Relaxed structures from a DFT study of dicobalt hexacarbonyl tert-butylacetylene adsorbed on amorphous SiO2 with 4.1 Si-CH3 per nm²

They can include metastable forms and reference structures, such as a clean host or a free molecule. Learned potentials proposed many of the starting structures, and made any amorphous part.

A slab (C18Co2H34O60Si29), relaxed in r2SCAN+rVV10 with the first 34 atoms held:
143
Lattice="12.0481 0 0 -0.1842 12.0409 0 0 0 35" pbc="T T F"
H 6.495 8.504 5
H 1.397 2.37 5.221
H 5.891 4.253 5.189
H 11.44 11.547 5.236
O 0.269 11.591 5.618
O 0.771 2.226 5.933
O 8.161 3.645 6.092
H 10.633 4.226 6.212
Si 6.606 3.958 6.436
Si 6.571 8.685 6.449
Si 0.771 0.764 6.654
O 7.192 10.182 6.744
H 2.94 4.14 6.884
Si 9.444 3.98 7.027
O 5.941 2.668 7.147
O 7.549 7.546 7.092
O 5.076 8.57 7.086
O 2.237 0.405 7.21
O 6.488 5.182 7.481
O 9.145 0.083 7.704
O 11.695 0.874 7.784
O 9.067 5.368 7.81
O 3.884 10.753 7.875
O 9.703 2.679 7.951
Si 7.654 6.183 7.968
Si 7.948 10.878 8
Si 3.326 0.06 8.346
Si 10.2 1.178 8.301
Si 4.285 9.267 8.312
O 8.806 9.659 8.647
O 2.967 8.441 8.835
O 6.863 11.426 9.101
O 5.329 9.28 9.562
O 2.308 11.819 9.685
Si 2.996 4.304 8.335
O 2.986 5.899 8.477
O 4.468 1.164 8.657
Si 5.356 2.517 8.666
O 4.365 3.744 8.985
O 1.776 3.632 9.17
O 7.33 6.449 9.529
Si 2.845 7.029 9.591
O 6.512 2.615 9.816
O 10.335 1.091 9.902
Si 9.217 9.481 10.206
O 1.417 6.819 10.336
O 10.695 10.043 10.449
O 11.703 3.277 10.583
O 4.142 7.025 10.58
Si 1.274 3.344 10.686
O 9.039 7.969 10.715
Si 7.106 11.457 10.709
O 9.011 3.142 10.831
Si 10.437 2.336 10.938
Si 4.977 8.393 10.91
Si 7.568 2.399 11.03
Si 7.7 7.084 10.966
Si 2.016 0.325 11.125
O 7.938 0.835 11.06
O 8.191 10.346 11.095
O 1.969 1.958 11.211
O 0.328 11.864 11.345
O 6.416 7.955 11.51
O 1.653 4.599 11.68
O 5.88 11.24 11.74
Si 1.167 6.16 11.804
O 3.962 9.251 11.834
Si 11.449 10.619 11.754
O 8.052 5.998 12.087
O 0.339 9.378 12.203
O 2.779 11.666 12.245
O 10.738 1.779 12.412
O 11.719 6.213 12.44
O 7.033 2.699 12.538
O 1.953 7.207 12.793
Si 3.377 10.311 12.914
O 10.409 11.206 12.869
H 10.369 4.317 13.189
H 8.874 3.475 13.294
Si 1.163 8.553 13.323
Si 6.005 11.181 13.399
Si 10.321 0.665 13.516
H 7.152 9.066 13.539
Si 8.561 5.865 13.642
C 9.447 4.252 13.768
H 8.321 10.353 13.779
O 8.762 0.987 13.858
Si 7.342 1.807 13.909
O 2.28 9.576 13.866
O 4.565 10.656 13.923
O 6.228 0.644 13.967
Si 11.323 6.652 14.003
O 9.734 6.971 13.998
C 7.305 10.039 14.006
O 0.068 8.042 14.391
H 6.277 5.524 14.507
H 6.797 7.205 14.673
H 0.357 0.681 14.807
H 9.698 3.958 14.784
H 11.946 4.381 14.834
C 7.122 6.166 14.762
C 11.344 0.819 15.033
H 7.205 9.922 15.087
C 11.951 5.4 15.215
C 7.082 2.774 15.45
H 11.22 1.797 15.501
H 6.042 3.108 15.477
H 0.934 5.661 15.463
H 7.721 3.636 15.598
H 4.738 9.066 15.597
H 11.056 0.058 15.762
H 7.383 5.992 15.807
O 3.728 0.69 16.135
H 11.379 5.423 16.145
H 7.228 2.093 16.291
H 2.201 7.647 16.302
H 1.724 10.188 16.299
C 4.681 9.239 16.659
C 4.12 11.972 16.764
O 7.724 11.714 17.132
C 1.987 7.648 17.373
O 8.362 8.47 17.411
C 1.523 10.103 17.368
C 6.659 11.363 17.366
H 0.917 7.477 17.506
H 0.465 9.867 17.502
C 7.267 8.481 17.741
C 3.818 9.257 17.683
Co 5.01 10.82 17.745
O 5.047 5.661 17.76
H 2.525 6.821 17.84
H 1.723 11.066 17.841
C 5.226 6.776 17.95
C 2.376 8.993 18.003
Co 5.548 8.473 18.215
C 4.662 11.436 19.383
C 2.126 8.95 19.509
H 1.066 8.782 19.706
H 2.69 8.14 19.976
C 5.489 8.575 19.994
H 2.415 9.888 19.985
O 4.425 11.837 20.426
O 5.443 8.655 21.132

A slab (C18Co2H34O60Si29), relaxed in r2SCAN+rVV10 with the first 34 atoms held:
143
Lattice="12.0481 0 0 -0.1842 12.0409 0 0 0 35" pbc="T T F"
H 6.495 8.504 5
H 1.397 2.37 5.221
H 5.891 4.253 5.189
H 11.44 11.547 5.236
O 0.269 11.591 5.618
O 0.771 2.226 5.933
O 8.161 3.645 6.092
H 10.633 4.226 6.212
Si 6.606 3.958 6.436
Si 6.571 8.685 6.449
Si 0.771 0.764 6.654
O 7.192 10.182 6.744
H 2.94 4.14 6.884
Si 9.444 3.98 7.027
O 5.941 2.668 7.147
O 7.549 7.546 7.092
O 5.076 8.57 7.086
O 2.237 0.405 7.21
O 6.488 5.182 7.481
O 9.145 0.083 7.704
O 11.695 0.874 7.784
O 9.067 5.368 7.81
O 3.884 10.753 7.875
O 9.703 2.679 7.951
Si 7.654 6.183 7.968
Si 7.948 10.878 8
Si 3.326 0.06 8.346
Si 10.2 1.178 8.301
Si 4.285 9.267 8.312
O 8.806 9.659 8.647
O 2.967 8.441 8.835
O 6.863 11.426 9.101
O 5.329 9.28 9.562
O 2.308 11.819 9.685
Si 2.996 4.306 8.334
O 2.989 5.9 8.476
O 4.468 1.165 8.659
Si 5.355 2.519 8.666
O 4.364 3.745 8.984
O 1.776 3.632 9.17
O 7.339 6.454 9.53
Si 2.851 7.029 9.592
O 6.51 2.625 9.814
O 10.333 1.087 9.901
Si 9.226 9.49 10.203
O 1.423 6.815 10.336
O 10.701 10.063 10.438
O 11.707 3.273 10.581
O 4.151 7.025 10.578
Si 1.278 3.341 10.686
O 9.051 7.979 10.716
Si 7.102 11.454 10.712
O 9.012 3.144 10.815
Si 10.435 2.337 10.929
Si 4.987 8.393 10.913
Si 7.567 2.41 11.028
Si 7.715 7.089 10.966
Si 2.032 0.324 11.131
O 7.915 0.841 11.067
O 8.205 10.359 11.093
O 1.974 1.957 11.212
O 0.349 11.855 11.372
O 6.429 7.958 11.511
O 1.654 4.595 11.682
O 5.883 11.207 11.744
Si 1.174 6.157 11.805
O 3.971 9.244 11.841
Si 11.454 10.616 11.754
O 8.08 6.002 12.082
O 0.317 9.352 12.193
O 2.813 11.675 12.242
O 10.726 1.776 12.402
O 11.728 6.212 12.448
O 7.053 2.732 12.538
O 1.961 7.208 12.79
Si 3.395 10.311 12.916
O 10.417 11.202 12.874
H 10.4 4.315 13.183
H 8.915 3.456 13.303
Si 1.166 8.55 13.312
Si 6.001 11.189 13.407
Si 10.31 0.664 13.505
Si 8.578 5.851 13.639
H 7.104 9.073 13.734
H 8.319 10.338 13.688
O 8.748 0.969 13.848
C 9.48 4.246 13.764
O 2.261 9.6 13.84
O 6.196 0.675 13.908
Si 7.337 1.812 13.896
O 4.57 10.646 13.947
Si 11.338 6.648 14.012
O 9.747 6.959 14.02
C 7.324 10.094 14.049
O 0.081 8.044 14.397
H 6.308 5.439 14.477
H 6.743 7.139 14.616
C 7.119 6.121 14.737
H 0.357 0.827 14.753
H 9.737 3.966 14.784
H -0.051 4.386 14.842
C 11.344 0.861 15.011
H 7.321 10.128 15.14
C -0.062 5.405 15.225
H 11.147 1.814 15.505
C 7.11 2.743 15.462
H 6.095 3.145 15.492
H 0.965 5.684 15.473
H 1.602 10.955 15.645
H 11.148 0.064 15.731
H 7.809 3.549 15.653
H 7.364 5.981 15.792
O 3.647 7.809 15.999
H 11.414 5.415 16.156
H 7.188 2.015 16.273
O 3.685 2.121 16.624
H 11.048 9.742 16.637
C 3.517 8.731 16.663
C 1.804 10.879 16.7
H 0.667 7.881 16.932
O 5.728 11.603 16.876
C 3.125 1.344 17.245
C 4.781 11.03 17.167
C 10.996 9.876 17.719
Co 3.325 10.147 17.675
C 1.372 10.311 17.832
H 10.756 10.918 17.938
C 0.558 7.992 18.012
Co 2.194 0.112 18.148
H 10.18 9.259 18.102
C 0.658 0.932 18.282
H 11.774 7.365 18.341
O 11.716 1.496 18.396
C 0.269 9.455 18.382
H 1.468 7.637 18.498
C 3.698 9.485 19.289
C 2.683 0.161 19.853
C 0.162 9.593 19.9
H -0.098 10.616 20.181
H 11.434 8.927 20.283
O 3.929 9.022 20.308
H 1.103 9.333 20.387
O 3.007 0.176 20.949

A slab (C18Co2H34O60Si29), relaxed in r2SCAN+rVV10 with the first 34 atoms held:
143
Lattice="12.0481 0 0 -0.1842 12.0409 0 0 0 35" pbc="T T F"
H 6.495 8.504 5
H 1.397 2.37 5.221
H 5.891 4.253 5.189
H 11.44 11.547 5.236
O 0.269 11.591 5.618
O 0.771 2.226 5.933
O 8.161 3.645 6.092
H 10.633 4.226 6.212
Si 6.606 3.958 6.436
Si 6.571 8.685 6.449
Si 0.771 0.764 6.654
O 7.192 10.182 6.744
H 2.94 4.14 6.884
Si 9.444 3.98 7.027
O 5.941 2.668 7.147
O 7.549 7.546 7.092
O 5.076 8.57 7.086
O 2.237 0.405 7.21
O 6.488 5.182 7.481
O 9.145 0.083 7.704
O 11.695 0.874 7.784
O 9.067 5.368 7.81
O 3.884 10.753 7.875
O 9.703 2.679 7.951
Si 7.654 6.183 7.968
Si 7.948 10.878 8
Si 3.326 0.06 8.346
Si 10.2 1.178 8.301
Si 4.285 9.267 8.312
O 8.806 9.659 8.647
O 2.967 8.441 8.835
O 6.863 11.426 9.101
O 5.329 9.28 9.562
O 2.308 11.819 9.685
Si 2.996 4.306 8.334
O 2.989 5.9 8.476
O 4.468 1.165 8.659
Si 5.356 2.519 8.666
O 4.365 3.745 8.984
O 1.777 3.632 9.17
O 7.34 6.454 9.531
Si 2.852 7.029 9.592
O 6.51 2.623 9.816
O 10.333 1.087 9.901
Si 9.227 9.491 10.203
O 1.423 6.815 10.337
O 10.702 10.064 10.438
O 11.707 3.273 10.581
O 4.152 7.025 10.577
Si 1.278 3.341 10.686
O 9.052 7.979 10.716
Si 7.102 11.454 10.712
O 9.011 3.144 10.815
Si 10.435 2.338 10.929
Si 4.987 8.393 10.913
Si 7.567 2.409 11.029
Si 7.715 7.09 10.967
Si 2.033 0.324 11.132
O 7.914 0.84 11.069
O 8.207 10.359 11.093
O 1.974 1.957 11.212
O 0.351 11.854 11.375
O 6.429 7.959 11.511
O 1.655 4.595 11.683
O 5.884 11.204 11.744
Si 1.175 6.157 11.806
O 3.97 9.243 11.842
Si 11.454 10.615 11.755
O 8.08 6.004 12.084
O 0.315 9.35 12.195
O 2.816 11.675 12.242
O 10.725 1.777 12.402
O 11.729 6.212 12.45
O 7.055 2.729 12.54
O 1.962 7.208 12.79
Si 3.396 10.311 12.916
O 10.417 11.202 12.874
H 10.398 4.316 13.183
H 8.913 3.457 13.306
Si 1.166 8.55 13.313
Si 6.003 11.184 13.407
Si 10.314 0.665 13.506
Si 8.578 5.853 13.641
H 7.107 9.068 13.724
H 8.321 10.335 13.689
C 9.479 4.248 13.765
O 2.261 9.601 13.84
O 6.201 0.671 13.908
O 8.754 0.97 13.855
Si 7.339 1.809 13.899
O 4.572 10.644 13.947
Si 11.34 6.647 14.014
O 9.749 6.96 14.022
C 7.326 10.087 14.046
O 0.083 8.042 14.4
H 6.306 5.448 14.476
H 6.75 7.145 14.627
H 0.372 0.843 14.729
C 7.121 6.124 14.741
H 9.738 3.968 14.785
H -0.042 4.386 14.837
C 11.361 0.865 15.002
H 7.32 10.114 15.138
C -0.061 5.403 15.225
H 11.163 1.813 15.504
C 7.105 2.741 15.462
H 6.096 3.158 15.48
H 0.963 5.685 15.48
H 11.185 0.062 15.721
H 7.813 3.538 15.662
H 1.605 10.968 15.662
H 7.365 5.976 15.794
O 3.608 7.782 16.01
H 11.41 5.404 16.153
H 7.162 2.013 16.274
H 11.047 9.753 16.638
O 3.752 2.108 16.696
C 3.493 8.707 16.672
C 1.81 10.881 16.715
H 0.652 7.883 16.94
O 5.736 11.56 16.882
C 4.786 10.994 17.175
C 3.171 1.33 17.298
C 10.992 9.89 17.72
Co 3.321 10.125 17.684
C 1.371 10.31 17.844
H 10.759 10.934 17.936
C 0.541 7.995 18.02
H 10.171 9.277 18.102
Co 2.212 0.1 18.174
C 0.688 0.945 18.29
H 11.754 7.371 18.347
O 11.753 1.524 18.39
C 0.259 9.46 18.388
H 1.448 7.635 18.508
C 3.685 9.452 19.296
C 2.684 0.129 19.886
C 0.146 9.597 19.905
H -0.121 10.617 20.188
H 11.424 8.923 20.285
O 3.905 8.983 20.315
H 1.088 9.343 20.395
O 2.995 0.128 20.985

A slab (C18Co2H34O60Si29), relaxed in r2SCAN+rVV10 with the first 34 atoms held:
143
Lattice="12.0481 0 0 -0.1842 12.0409 0 0 0 35" pbc="T T F"
H 6.495 8.504 5
H 1.397 2.37 5.221
H 5.891 4.253 5.189
H 11.44 11.547 5.236
O 0.269 11.591 5.618
O 0.771 2.226 5.933
O 8.161 3.645 6.092
H 10.633 4.226 6.212
Si 6.606 3.958 6.436
Si 6.571 8.685 6.449
Si 0.771 0.764 6.654
O 7.192 10.182 6.744
H 2.94 4.14 6.884
Si 9.444 3.98 7.027
O 5.941 2.668 7.147
O 7.549 7.546 7.092
O 5.076 8.57 7.086
O 2.237 0.405 7.21
O 6.488 5.182 7.481
O 9.145 0.083 7.704
O 11.695 0.874 7.784
O 9.067 5.368 7.81
O 3.884 10.753 7.875
O 9.703 2.679 7.951
Si 7.654 6.183 7.968
Si 7.948 10.878 8
Si 3.326 0.06 8.346
Si 10.2 1.178 8.301
Si 4.285 9.267 8.312
O 8.806 9.659 8.647
O 2.967 8.441 8.835
O 6.863 11.426 9.101
O 5.329 9.28 9.562
O 2.308 11.819 9.685
Si 2.994 4.305 8.335
O 2.984 5.899 8.477
O 4.468 1.165 8.659
Si 5.355 2.519 8.665
O 4.365 3.745 8.984
O 1.777 3.629 9.173
O 7.335 6.454 9.529
Si 2.848 7.03 9.594
O 6.512 2.623 9.813
O 10.332 1.087 9.902
Si 9.227 9.486 10.203
O 1.422 6.817 10.341
O 10.706 10.048 10.44
O 11.708 3.27 10.587
O 4.15 7.024 10.577
Si 1.279 3.341 10.69
O 9.047 7.975 10.716
Si 7.106 11.455 10.709
O 9.014 3.142 10.822
Si 10.437 2.334 10.935
Si 4.985 8.392 10.912
Si 7.567 2.408 11.027
Si 7.709 7.088 10.966
Si 2.028 0.321 11.131
O 7.919 0.84 11.067
O 8.206 10.358 11.09
O 1.976 1.955 11.216
O 0.343 11.857 11.364
O 6.427 7.96 11.513
O 1.656 4.597 11.684
O 5.882 11.215 11.739
Si 1.173 6.159 11.811
O 3.97 9.243 11.841
Si 11.455 10.613 11.754
O 8.067 5.998 12.081
O 0.33 9.363 12.205
O 2.803 11.667 12.245
O 10.728 1.774 12.41
O 7.043 2.724 12.535
O 11.726 6.208 12.452
O 1.959 7.21 12.794
Si 3.389 10.304 12.918
O 10.406 11.199 12.861
H 10.385 4.313 13.191
H 8.895 3.463 13.296
Si 1.166 8.551 13.328
Si 6.003 11.19 13.397
Si 10.309 0.656 13.507
Si 8.568 5.856 13.637
H 8.318 10.327 13.618
O 8.746 0.971 13.847
C 9.461 4.247 13.766
H 7.099 9.075 13.782
O 6.196 0.671 13.921
Si 7.336 1.812 13.895
O 2.272 9.591 13.86
O 4.572 10.649 13.94
Si 11.328 6.65 14.014
O 9.737 6.965 14.006
C 7.339 10.109 14.035
O 0.073 8.041 14.4
H 6.3 5.449 14.488
H 6.735 7.15 14.613
C 7.112 6.133 14.739
H 0.339 0.675 14.799
H 9.711 3.959 14.785
H 11.926 4.381 14.875
C 11.327 0.813 15.026
H 7.39 10.193 15.122
C 11.954 5.408 15.234
H 11.203 1.791 15.496
C 7.103 2.743 15.461
H 6.071 3.096 15.515
H 0.944 5.659 15.459
H 7.763 3.586 15.63
H 11.041 0.053 15.755
H 7.361 6.003 15.794
H 2.714 11.334 15.801
O 2.7 7.35 16.148
H 5.168 9.232 16.086
H 11.397 5.459 16.174
H 7.242 2.031 16.279
H 5.627 11.795 16.437
C 2.416 8.232 16.819
C 2.766 11.031 16.834
C 5.473 9.106 17.126
O 11.196 9.787 17.081
H 6.555 8.962 17.16
C 0.246 9.698 17.385
H 5.003 8.205 17.523
H 6.959 11.345 17.524
C 5.887 11.554 17.47
Co 1.969 9.579 17.838
C 3.636 10.622 17.77
O 3.84 2.38 17.955
C 5.096 10.335 17.969
H 5.869 0.389 18.09
C 3.335 1.382 18.195
O 11.813 0.785 18.346
C 0.848 0.423 18.4
Co 2.349 11.904 18.521
C 2.035 8.821 19.449
C 5.433 10.067 19.434
H 6.489 9.804 19.529
H 4.841 9.24 19.829
H 5.248 10.948 20.049
C 2.62 11.689 20.272
O 2.089 8.34 20.484
O 2.789 11.555 21.394
